Relaxed crystal structures

RbLiMgO2 (C2/m), relaxed in r2SCAN:
{"group": "C2/m", "cell": {"a": 10.891, "b": 3.391, "c": 8.486, "beta": 117.56}, "sites": [["Rb", "4i", 0.1648, 0, 0.1323], ["Li", "4i", 0.3339, 0, 0.5469], ["Mg", "4i", 0.0344, 0, 0.6714], ["O", "4i", 0.1525, 0, 0.5498], ["O", "4i", 0.4686, 0, 0.2114]]}

RbLiWO4 (Cc), relaxed in r2SCAN:
{"group": "Cc", "cell": {"a": 5.609, "b": 9.474, "c": 9.518, "beta": 90.1}, "sites": [["Rb", "4a", 0.05, -0.0036, 0.5], ["Li", "4a", 0.0506, 0.6617, 0.164], ["W", "4a", 0.0488, 0.3303, 0.279], ["O", "4a", 0.0943, 0.3395, 0.4637], ["O", "4a", 0.9004, 0.4864, 0.2226], ["O", "4a", 0.8692, 0.1799, 0.2418], ["O", "4a", 0.3305, 0.3145, 0.1953]]}

RbLiSi2O5 (P21), relaxed in r2SCAN:
{"group": "P2_1", "cell": {"a": 6.085, "b": 4.861, "c": 8.265, "beta": 94.43}, "sites": [["Rb", "2a", 0.4616, 0.454, 0.3167], ["Li", "2a", 0.3707, 0.4594, 0.9091], ["Si", "2a", 0.1298, -0.0204, 0.0645], ["Si", "2a", 0.9444, 0.9019, 0.3916], ["O", "2a", 0.3508, 0.1062, 0.0106], ["O", "2a", 0.7008, 0.9589, 0.3206], ["O", "2a", 0.0914, 0.6594, 0.9994], ["O", "2a", -0.0203, 0.5775, 0.4441], ["O", "2a", 0.1325, -0.0357, 0.2627]]}

RbLiSi2O5 (Cc), relaxed in r2SCAN:
{"group": "Cc", "cell": {"a": 13.487, "b": 8.919, "c": 5.116, "beta": 91.34}, "sites": [["Rb", "4a", 0.912, 0.2914, 0.06], ["Li", "4a", 0.0069, 0.0001, 0.3168], ["Si", "4a", 0.1996, 0.0918, 0.0758], ["Si", "4a", 0.8024, 0.9138, 0.0503], ["O", "4a", 0.0834, 0.1068, 0.0714], ["O", "4a", 0.9197, 0.902, 0.0618], ["O", "4a", 0.246, 0.9805, 0.3077], ["O", "4a", 0.76, 0.0374, 0.2591], ["O", "4a", 0.2565, 0.2508, 0.1237]]}

RbLiWO4 (Cc), relaxed in r2SCAN:
{"group": "Cc", "cell": {"a": 9.831, "b": 5.776, "c": 9.956, "beta": 109.95}, "sites": [["Rb", "4a", 0.25, 0.2804, 0.75], ["Li", "4a", 0.1279, 0.2329, 0.3739], ["W", "4a", 0.0028, 0.2686, -0.0016], ["O", "4a", 0.1198, 0.2573, 0.1794], ["O", "4a", 1.0075, 0.5534, 0.9319], ["O", "4a", 0.8236, 0.1968, 0.9886], ["O", "4a", 0.0625, 0.0695, 0.8943]]}

RbLiB2O4 (P21), relaxed in r2SCAN:
{"group": "P2_1", "cell": {"a": 5.816, "b": 4.413, "c": 8.096, "beta": 99.23}, "sites": [["Rb", "2a", 0.9355, 0.209, 0.3044], ["Li", "2a", 0.1492, 0.7187, 0.0935], ["B", "2a", 0.3819, 0.2147, -0.0032], ["B", "2a", 0.4037, 0.7928, 0.437], ["O", "2a", 0.4173, 0.5335, -0.0065], ["O", "2a", 0.1687, 0.1106, -0.0118], ["O", "2a", 0.2213, 0.7004, 0.3303], ["O", "2a", 0.572, 0.6078, 0.5304]]}

RbLiSi2O5 (Pca21), relaxed in r2SCAN:
{"group": "Pca2_1", "cell": {"a": 16.502, "b": 6.059, "c": 4.885}, "sites": [["Rb", "4a", 0.1592, 0.4255, 0.454], ["Li", "4a", 0.9544, 0.3805, 0.4605], ["Si", "4a", 0.0316, 0.1237, 0.9849], ["Si", "4a", 0.1956, 0.9067, 0.9103], ["O", "4a", 0.004, 0.3515, 0.1085], ["O", "4a", 0.1604, 0.6677, 0.9554], ["O", "4a", 0.0008, 0.0911, 0.6642], ["O", "4a", 0.2235, 0.9614, 0.5941], ["O", "4a", 0.1306, 0.1064, 0.9775]]}

RbLiSi2O5 (P21/c), relaxed in r2SCAN:
{"group": "P2_1/c", "cell": {"a": 8.207, "b": 4.854, "c": 12.354, "beta": 94.43}, "sites": [["Rb", "4e", 0.3213, 0.2638, 0.4827], ["Li", "4e", 0.9115, 0.1796, 0.4339], ["Si", "4e", 0.0588, 0.6926, 0.314], ["Si", "4e", 0.3897, 0.6715, 0.2226], ["O", "4e", -0.0071, 0.7989, 0.4224], ["O", "4e", 0.3181, 0.7327, 0.1028], ["O", "4e", 0.0175, 0.3604, 0.295], ["O", "4e", 0.447, 0.3482, 0.2369], ["O", "4e", 0.2582, 0.721, 0.3156]]}

RbLiSi2O5 (P21212), relaxed in r2SCAN:
{"group": "P2_12_12", "cell": {"a": 16.856, "b": 5.011, "c": 5.942}, "sites": [["Rb", "4c", 0.9098, 0.7482, 0.4241], ["Li", "4c", 0.7029, 0.7437, 0.3798], ["Si", "4c", 0.7781, 0.2671, 0.1278], ["Si", "4c", 0.9438, 0.2507, 0.923], ["O", "4c", 0.7483, 0.3901, 0.3563], ["O", "4c", 0.9107, 0.254, 0.675], ["O", "4c", 0.7478, 0.9538, 0.091], ["O", "4c", 0.8747, 0.2486, 0.1195], ["O", "2a", 0, 0, -0.0087], ["O", "2b", 0, 0.5, 0.9959]]}
